Relaxed surfaces of BClNa2H4 (I41/a)

Miller indices refer to the conventional cell with roughly a = 5.7 Å, c = 11.5 Å. A slab's termination, or an adsorbate's site, needn't be the most stable one. Unless it was free, the lattice is the bulk crystal's, which may come from another functional.

A (100) slab (8 B, 8 Cl, 32 H and 16 Na atoms), relaxed in r2SCAN+rVV10:
64
Lattice="5.7511 0 0 0 11.4503 0 0 0 24.8949" pbc="T T F"
H 2.172 6.401 7.296
H 5.048 7.911 7.296
H 3.57 4.993 7.358
H 0.695 9.32 7.358
B 2.847 5.706 8.038
B 5.723 8.607 8.038
Cl 2.895 0.026 8.14
Cl 0.02 2.836 8.14
Na 0.027 0.059 8.187
Na 2.903 2.803 8.187
Na 5.718 5.663 8.207
Na 2.843 8.65 8.207
H 2.131 5.014 8.747
H 5.007 9.299 8.747
H 3.529 6.412 8.77
H 0.653 7.901 8.77
H 5.071 0.706 10.318
H 2.196 2.156 10.318
H 3.59 3.576 10.347
H 0.715 10.737 10.347
Na 0.004 2.91 10.997
B 2.872 2.871 11.036
Cl 5.741 5.733 11.006
Na 2.864 5.775 10.97
Na 5.739 8.538 10.97
Cl 2.865 8.58 11.006
Na 2.88 11.403 10.997
B 5.748 11.442 11.036
H 2.144 3.574 11.713
H 5.02 10.739 11.713
H 0.686 0.685 11.761
H 3.562 2.177 11.761
H 2.189 6.411 13.134
H 5.065 7.902 13.134
H 3.607 5.013 13.182
H 0.731 9.299 13.182
Na 0.012 0.049 13.925
Cl 2.886 0.008 13.889
Na 2.888 2.813 13.925
Cl 0.01 2.855 13.889
B 2.879 5.717 13.859
Na 5.747 5.678 13.897
B 0.003 8.596 13.859
Na 2.871 8.635 13.897
H 2.161 5.012 14.548
H 5.036 9.301 14.548
H 3.555 6.432 14.577
H 0.68 7.881 14.577
H 5.098 0.687 16.125
H 2.222 2.175 16.125
H 3.62 3.574 16.148
H 0.745 10.739 16.148
Na 0.033 2.925 16.688
Na 2.849 5.784 16.708
Na 5.724 8.528 16.708
Na 2.908 11.388 16.688
Cl 5.732 5.752 16.755
Cl 2.856 8.561 16.755
B 2.904 2.882 16.857
B 0.028 11.431 16.857
H 2.181 3.595 17.537
H 5.056 10.718 17.537
H 0.703 0.676 17.599
H 3.579 2.186 17.599

A (001) slab (4 B, 4 Cl, 16 H and 8 Na atoms), relaxed in r2SCAN+rVV10:
32
Lattice="5.7511 0 0 0 5.7511 0 0 0 24.8172" pbc="T T F"
H 5.041 2.181 7.305
H 0.71 3.57 7.305
B 0 2.876 8.016
Cl 2.876 0 8.121
Na 2.876 2.876 8.127
Na 0 0 8.216
H 0.689 2.169 8.739
H 5.062 3.582 8.739
H 3.564 2.157 10.284
H 2.187 3.594 10.284
Na 2.876 0 10.907
Cl 0 0 10.989
Na 0 2.876 11.006
B 2.876 2.876 10.988
H 2.158 2.187 11.69
H 3.593 3.564 11.69
H 3.593 0.688 13.127
H 2.158 5.063 13.127
Na 0 0 13.812
B 2.876 0 13.83
Cl 0 2.876 13.828
Na 2.876 2.876 13.91
H 2.187 0.718 14.534
H 3.564 5.033 14.534
H 5.062 0.706 16.078
H 0.689 5.045 16.078
Na 0 2.876 16.601
Na 2.876 0 16.69
Cl 2.876 2.876 16.696
B 0 0 16.802
H 0.71 0.694 17.512
H 5.041 5.057 17.512

A (101) slab (4 B, 4 Cl, 16 H and 8 Na atoms), relaxed in r2SCAN+rVV10:
32
Lattice="5.7511 0 0 -2.8755 6.4067 0 0 0 25.7406" pbc="T T F"
H 1.965 2.404 7.403
H 3.393 3.695 7.92
B 2.778 2.693 8.267
H 3.541 1.747 8.424
Na -0.08 2.765 8.531
H 2.204 2.917 9.327
Cl -0.012 5.131 9.738
Na 2.872 5.095 9.754
Cl -0.012 1.247 10.848
Na 2.874 1.239 10.798
H 3.595 3.447 11.341
H 2.229 4.762 11.947
Na 0 3.782 12.22
B 2.883 3.785 12.272
H -0.702 6.143 12.509
H 2.134 2.868 12.56
H 3.617 0.934 13.18
H 3.577 4.066 13.231
Na 0 0.02 13.521
B 2.868 0.017 13.469
H 0.647 5.447 13.794
H 2.156 0.356 14.399
Cl 0.012 2.555 14.893
Na 2.878 2.563 14.942
Na 0.003 5.114 15.987
Cl 2.888 5.078 16.003
H 3.547 0.885 16.414
Na 0.08 1.037 17.209
H 2.21 2.055 17.317
B 2.973 1.109 17.474
H 2.358 0.107 17.82
H 3.786 1.398 18.338

A (105) slab (10 B, 10 Cl, 40 H and 20 Na atoms), relaxed in r2SCAN+rVV10:
80
Lattice="5.7511 0 0 -2.8755 15.4757 0 0 0 25.9898" pbc="T T F"
Cl 0.069 1.863 7.375
Na 2.96 1.848 7.508
H 0.722 15.072 7.476
H -0.864 6.28 8.081
H -0.688 13.808 8.051
H 0.621 4.987 8.399
B 0.029 14.723 8.418
Na 2.9 14.812 8.5
H 2.218 0.176 8.816
B -0.052 5.878 8.902
Na 2.829 5.766 9.2
H 0.658 6.815 9.246
H 0.737 14.371 9.347
Cl 2.868 12.21 9.61
H 0.626 9.975 9.676
Na -0.011 12.244 9.701
Na 0.038 3.14 9.81
Cl 2.906 3.138 9.933
H -0.631 5.435 9.89
H 5.057 0.875 10.199
H -0.839 8.763 10.213
B -0.068 9.615 10.614
Na 2.823 9.674 10.722
H -2.185 15.03 10.753
B 0.007 0.495 11.12
H -0.69 10.558 11.078
Na 2.886 0.469 11.151
H 0.73 1.408 11.478
H 0.638 9.161 11.504
Na -0.015 6.955 11.588
H 0.775 4.578 11.705
Cl 2.855 6.937 11.666
H 5.054 0.14 12.048
H 5.053 3.34 12.2
Na 2.87 13.289 12.186
Cl -0.006 13.315 12.264
H 2.168 11.079 12.458
B 0.038 4.221 12.605
Na 2.907 4.205 12.628
H -0.626 5.169 12.989
H 3.502 9.705 13.001
Na -0.031 10.669 13.361
B 2.837 10.653 13.385
H 0.708 3.795 13.531
Cl 2.881 1.559 13.726
Na 0.005 1.585 13.804
H 3.574 11.534 13.79
H -2.178 14.734 13.942
Cl 0.02 7.937 14.324
H 2.101 10.296 14.285
Na 2.89 7.919 14.402
H 2.238 5.713 14.486
H 2.146 13.466 14.512
Na -0.01 14.405 14.839
H 3.565 4.316 14.912
B 2.868 14.379 14.87
H 2.185 15.319 15.237
Na 0.052 5.2 15.268
B 2.943 5.259 15.376
H 3.714 6.111 15.777
H -2.181 13.999 15.791
H 3.506 9.439 16.1
Cl -0.031 11.736 16.056
Na 2.838 11.734 16.18
Na 2.887 2.63 16.289
H 2.249 4.899 16.314
Cl 0.007 2.664 16.38
H 2.139 0.503 16.643
H 2.217 8.059 16.744
Na 0.046 9.108 16.79
B 2.928 8.996 17.088
H 0.658 14.698 17.174
Na 5.727 0.062 17.49
B 2.847 0.151 17.571
H 2.255 9.887 17.591
H 3.564 1.066 17.939
H 3.74 8.594 17.909
Na -0.084 13.026 18.482
H -0.722 15.278 18.514
Cl 2.806 13.011 18.615

A (100) slab (12 B, 12 Cl, 48 H and 24 Na atoms), relaxed in r2SCAN+rVV10 with the first 32 atoms held:
96
Lattice="5.7511 0 0 0 11.4503 0 0 0 30.646" pbc="T T F"
H 3.6 5.02 13.204
H 2.194 6.43 13.161
H 5.07 7.883 13.161
H 0.724 9.292 13.204
Cl 2.876 0 13.885
Na 0 0.056 13.885
Na 2.876 2.807 13.885
Cl 0 2.863 13.885
Na 0 5.67 13.885
B 2.876 5.725 13.885
B 0 8.588 13.885
Na 2.876 8.643 13.885
H 2.151 5.02 14.567
H 3.557 6.43 14.609
H 0.681 7.883 14.609
H 5.027 9.292 14.567
H 5.07 0.705 16.037
H 2.194 2.158 16.037
H 3.6 3.567 16.079
H 0.724 10.746 16.079
B 0 0 16.761
Na 0 2.918 16.761
B 2.876 2.863 16.761
Cl 0 5.725 16.761
Na 2.876 5.781 16.761
Na 0 8.532 16.761
Cl 2.876 8.588 16.761
Na 2.876 11.395 16.761
H 2.151 3.567 17.442
H 5.027 10.746 17.442
H 0.681 0.705 17.485
H 3.557 2.158 17.485
H 2.167 6.401 7.298
H 5.042 7.911 7.298
H 3.566 4.994 7.359
H 0.69 9.319 7.359
B 2.843 5.706 8.04
B 5.718 8.607 8.04
Cl 2.893 0.028 8.137
Cl 0.017 2.834 8.137
Na 0.024 0.059 8.184
Na 2.9 2.804 8.184
Na 5.714 5.663 8.208
Na 2.838 8.65 8.208
H 2.127 5.014 8.749
H 5.003 9.299 8.749
H 3.524 6.413 8.771
H 0.648 7.9 8.771
H 5.07 0.706 10.314
H 2.194 2.157 10.314
H 3.59 3.578 10.343
H 0.715 10.735 10.343
Na 0.003 2.911 10.999
B 2.872 2.871 11.031
Cl 5.741 5.734 11.006
Na 2.863 5.776 10.975
Na 5.739 8.536 10.975
Cl 2.865 8.579 11.006
Na 2.879 11.402 10.999
B 5.748 11.441 11.031
H 2.145 3.575 11.709
H 5.021 10.738 11.709
H 0.686 0.686 11.754
H 3.561 2.177 11.754
H 3.606 5.013 18.937
H 2.19 6.411 18.892
H 5.065 7.902 18.892
H 0.73 9.3 18.937
Cl 2.886 0.009 19.64
Cl 0.01 2.854 19.64
B 2.879 5.716 19.615
Na 5.748 5.677 19.647
B 0.004 8.597 19.615
Na 2.873 8.636 19.647
Na 0.012 0.051 19.671
Na 2.888 2.811 19.671
H 2.161 5.01 20.303
H 3.557 6.431 20.332
H 0.681 7.882 20.332
H 5.036 9.303 20.303
H 5.103 0.688 21.875
H 2.227 2.175 21.875
H 3.624 3.574 21.897
H 0.748 10.739 21.897
Na 0.037 2.925 22.438
Na 2.913 11.388 22.438
Na 2.851 5.784 22.462
Cl 5.734 5.753 22.509
Na 5.727 8.529 22.462
Cl 2.858 8.56 22.509
B 2.909 2.882 22.606
B 0.033 11.431 22.606
H 0.709 0.676 23.348
H 3.585 2.186 23.348
H 2.185 3.594 23.287
H 5.061 10.719 23.287

A (001) slab (6 B, 6 Cl, 24 H and 12 Na atoms), relaxed in r2SCAN+rVV10 with the first 20 atoms held:
48
Lattice="5.7511 0 0 0 5.7511 0 0 0 30.5423" pbc="T T F"
H 2.151 2.194 11.682
H 3.6 3.557 11.682
H 3.6 0.681 13.135
H 2.151 5.07 13.135
Na 0 0 13.784
B 2.876 0 13.84
Cl 0 2.876 13.84
Na 2.876 2.876 13.895
H 2.194 0.724 14.545
H 3.557 5.027 14.545
H 5.07 0.724 15.998
H 0.681 5.027 15.998
Na 0 2.876 16.647
B 0 0 16.702
Cl 2.876 2.876 16.702
Na 2.876 0 16.758
H 0.724 0.681 17.407
H 5.027 5.07 17.407
H 5.027 2.194 18.86
H 0.724 3.557 18.86
H 5.041 2.181 7.294
H 0.71 3.57 7.294
B 0 2.876 8.005
Cl 2.876 0 8.111
Na 2.876 2.876 8.118
Na 0 0 8.205
H 0.689 2.17 8.728
H 5.062 3.581 8.728
H 3.559 2.152 10.276
H 2.192 3.599 10.276
Na 2.876 0 10.904
Cl 0 0 10.977
Na 0 2.876 11.006
B 2.876 2.876 10.979
Na 2.876 2.876 19.536
Na 0 0 19.638
Cl 2.876 0 19.566
B 0 2.876 19.563
H 0.683 2.152 20.266
H 5.068 3.599 20.266
H 3.564 2.17 21.814
H 2.187 3.581 21.814
Na 2.876 0 22.337
Cl 0 0 22.432
Na 0 2.876 22.425
B 2.876 2.876 22.537
H 2.165 2.181 23.248
H 3.586 3.57 23.248
